Relaxed point defects in KNaLa2V2O8 (P4mm)

Each is one defect in a periodic cell, named by the atoms that it adds and removes. Nearby atoms may have rearranged, and its site needn't be the most stable one. Unless it was free, the lattice is the bulk crystal's, which may come from another functional.

One interstitial He atom (HeK4La8Na4O32V8), relaxed in r2SCAN with the lattice free:
57
Lattice="0 -7.6296 0.0007 3.8187 3.8157 -13.0182 15.2747 0.0018 -26.0355" pbc="T T T"
K 17.181 -1.881 -33.735
K 17.127 1.933 -33.741
Na 15.252 -3.804 -31.058
Na 15.252 0.038 -31.058
O 13.342 -3.79 -29.075
O 15.252 -1.883 -29.125
O 13.342 0.025 -29.076
O 15.252 -5.698 -28.902
La 15.252 -3.754 -27.418
La 15.252 -0.011 -27.418
O 13.403 -1.883 -26.991
O 13.21 1.932 -26.98
O 11.433 -3.732 -25.055
O 11.433 -0.033 -25.055
La 13.349 -5.697 -24.568
La 13.323 -1.882 -24.568
O 13.34 -3.789 -22.952
O 13.34 0.025 -22.952
O 11.433 1.933 -22.98
O 11.433 -1.882 -22.912
V 11.433 -3.796 -22.539
V 11.433 0.031 -22.54
O 11.433 -3.82 -20.864
O 11.433 0.057 -20.864
K 9.558 -1.882 -20.722
K 9.505 1.933 -20.717
He 7.615 -1.883 -19.106
O 9.462 -5.699 -18.096
O 9.801 -1.884 -18.082
Na 7.615 -3.888 -17.884
Na 7.615 0.121 -17.887
V 9.523 -5.699 -16.415
V 9.562 -1.884 -16.429
O 7.615 -1.884 -16.238
O 5.706 -3.791 -16.058
O 5.706 0.023 -16.058
O 7.615 -5.699 -16.023
La 7.615 -3.755 -14.405
La 7.615 -0.012 -14.405
O 5.838 -1.884 -13.961
O 5.645 1.931 -13.974
O 3.796 -3.743 -12.042
O 3.796 -0.023 -12.042
La 5.725 -5.698 -11.55
La 5.698 -1.883 -11.551
O 3.796 1.932 -9.967
O 5.708 -3.791 -9.934
O 3.796 -1.883 -9.92
O 5.708 0.025 -9.935
V 3.796 -3.793 -9.533
V 3.796 0.027 -9.534
O 3.796 -3.801 -7.861
O 3.796 0.035 -7.862
O 1.609 -5.699 -5.064
O 1.948 -1.885 -5.078
V 1.848 -5.699 -3.411
V 1.887 -1.885 -3.398
